Relaxed surfaces of Ba3NiIr2O9 (P63/mmc)

Miller indices refer to the conventional cell with roughly a = 5.8 Å, c = 14.4 Å. A slab's termination, or an adsorbate's site, needn't be the most stable one. Unless it was free, the lattice is the bulk crystal's, which may come from another functional.

A (0001) slab (12 Ba, 8 Ir, 4 Ni and 36 O atoms, net moment 24 μB), relaxed in r2SCAN:
60
Lattice="5.7509 0 0 0 9.9609 0 0 0 30.0012" pbc="T T F"
Ni 0 0.013 8.593
O 1.58 0.778 8.806
O 4.171 0.778 8.806
O 0 8.176 8.904
O 2.875 3.261 9.049
Ba 0 3.459 9.17
O 1.409 5.838 9.182
O 4.342 5.838 9.182
Ba 2.875 8.171 9.213
Ir 2.875 1.669 9.975
Ir 0 6.631 10.102
O 2.875 0.149 11.373
O 1.572 2.398 11.371
O 4.179 2.398 11.371
Ba 2.875 4.972 11.429
O 0 5.119 11.458
O 1.33 7.454 11.469
O 4.421 7.454 11.469
Ba 0 0.012 11.68
Ir 2.875 1.66 12.732
Ir 0 6.658 12.783
O 1.475 0.845 13.835
O 4.276 0.845 13.835
Ba 0 3.334 13.821
O 2.875 3.283 13.814
O 1.406 5.824 13.834
O 4.345 5.824 13.834
Ba 2.875 8.293 13.79
O 0 8.282 13.853
Ni 0 0.011 15.042
Ni 2.875 4.97 14.959
O 2.875 6.66 16.149
Ba 2.875 1.646 16.181
O 0 1.698 16.188
O 1.4 4.136 16.166
O 4.35 4.136 16.166
Ba 0 6.649 16.211
O 1.47 9.117 16.167
O 4.281 9.117 16.167
Ir 2.875 8.283 17.218
Ir 0 3.32 17.269
Ba 2.875 4.968 18.322
O 1.546 7.488 18.532
O 4.205 7.488 18.532
O 2.875 9.823 18.544
Ba 0 0.008 18.573
O 1.304 2.582 18.63
O 4.447 2.582 18.63
O 0 4.831 18.628
Ir 2.875 8.31 19.899
Ir 0 3.311 20.027
Ba 2.875 1.521 20.831
Ba 0 6.77 20.788
O 1.466 9.104 20.82
O 4.285 9.104 20.82
O 0 1.719 20.952
O 2.875 6.766 21.097
O 1.295 4.203 21.195
O 4.456 4.203 21.195
Ni 2.875 4.967 21.408

A (0001) slab with H added as an adsorbate (12 Ba, 1 H, 8 Ir, 4 Ni and 36 O atoms, net moment 23 μB), relaxed in r2SCAN with the first 49 atoms held:
61
Lattice="5.7509 0 0 0 9.9609 0 0 0 30.0012" pbc="T T F"
Ni 0 0.013 7.343
O 1.58 0.778 7.556
O 4.171 0.778 7.556
O 0 8.176 7.654
O 2.875 3.261 7.799
Ba 0 3.459 7.92
O 1.409 5.838 7.932
O 4.342 5.838 7.932
Ba 2.875 8.171 7.963
Ir 2.875 1.669 8.725
Ir 0 6.631 8.852
O 2.875 0.149 10.123
O 1.572 2.398 10.121
O 4.179 2.398 10.121
Ba 2.875 4.972 10.179
O 0 5.119 10.208
O 1.33 7.454 10.219
O 4.421 7.454 10.219
Ba 0 0.012 10.43
Ir 2.875 1.66 11.482
Ir 0 6.658 11.533
Ba 2.875 8.293 12.54
O 1.475 0.845 12.585
O 4.276 0.845 12.585
Ba 0 3.334 12.571
O 2.875 3.283 12.564
O 1.406 5.824 12.584
O 4.345 5.824 12.584
O 0 8.282 12.603
Ni 2.875 4.97 13.709
Ni 0 0.011 13.792
Ba 2.875 1.646 14.931
O 0 1.698 14.938
O 1.4 4.136 14.916
O 4.35 4.136 14.916
O 2.875 6.66 14.899
O 1.47 9.117 14.917
O 4.281 9.117 14.917
Ba 0 6.649 14.961
Ir 0 3.32 16.019
Ir 2.875 8.283 15.968
Ba 2.875 4.968 17.072
Ba 0 0.008 17.323
O 1.546 7.488 17.282
O 4.205 7.488 17.282
O 2.875 9.823 17.294
O 1.304 2.582 17.38
O 4.447 2.582 17.38
O 0 4.831 17.378
Ir 2.876 8.313 18.653
Ir 0 3.354 18.756
Ba 2.876 1.565 19.507
Ba 0 6.771 19.501
O 1.458 9.098 19.569
O 4.298 9.096 19.569
O 2.883 6.741 19.817
O 5.75 1.707 19.937
O 1.369 4.032 19.994
O 4.387 4.037 19.998
Ni 2.875 4.976 20.166
H 5.749 2.063 20.835

A (0001) slab with H added as an adsorbate (12 Ba, 1 H, 8 Ir, 4 Ni and 36 O atoms, net moment 23 μB), relaxed in r2SCAN with the first 49 atoms held:
61
Lattice="5.7509 0 0 0 9.9609 0 0 0 30.0012" pbc="T T F"
Ni 0 0.013 7.343
O 1.58 0.778 7.556
O 4.171 0.778 7.556
O 0 8.176 7.654
O 2.875 3.261 7.799
Ba 0 3.459 7.92
O 1.409 5.838 7.932
O 4.342 5.838 7.932
Ba 2.875 8.171 7.963
Ir 2.875 1.669 8.725
Ir 0 6.631 8.852
O 2.875 0.149 10.123
O 1.572 2.398 10.121
O 4.179 2.398 10.121
Ba 2.875 4.972 10.179
O 0 5.119 10.208
O 1.33 7.454 10.219
O 4.421 7.454 10.219
Ba 0 0.012 10.43
Ir 2.875 1.66 11.482
Ir 0 6.658 11.533
Ba 2.875 8.293 12.54
O 1.475 0.845 12.585
O 4.276 0.845 12.585
Ba 0 3.334 12.571
O 2.875 3.283 12.564
O 1.406 5.824 12.584
O 4.345 5.824 12.584
O 0 8.282 12.603
Ni 2.875 4.97 13.709
Ni 0 0.011 13.792
Ba 2.875 1.646 14.931
O 0 1.698 14.938
O 1.4 4.136 14.916
O 4.35 4.136 14.916
O 2.875 6.66 14.899
O 1.47 9.117 14.917
O 4.281 9.117 14.917
Ba 0 6.649 14.961
Ir 0 3.32 16.019
Ir 2.875 8.283 15.968
Ba 2.875 4.968 17.072
Ba 0 0.008 17.323
O 1.546 7.488 17.282
O 4.205 7.488 17.282
O 2.875 9.823 17.294
O 1.304 2.582 17.38
O 4.447 2.582 17.38
O 0 4.831 17.378
Ir 2.857 8.361 18.658
Ir 0.011 3.345 18.752
Ba 5.744 6.81 19.51
O 1.418 9.218 19.556
O 4.277 9.153 19.576
Ba 2.928 1.639 19.651
H 0.188 0.875 19.892
O 1.407 4.068 19.911
O 4.377 4.11 19.917
O 2.763 6.825 19.887
O 5.652 1.781 20.093
Ni 2.888 5.06 20.14
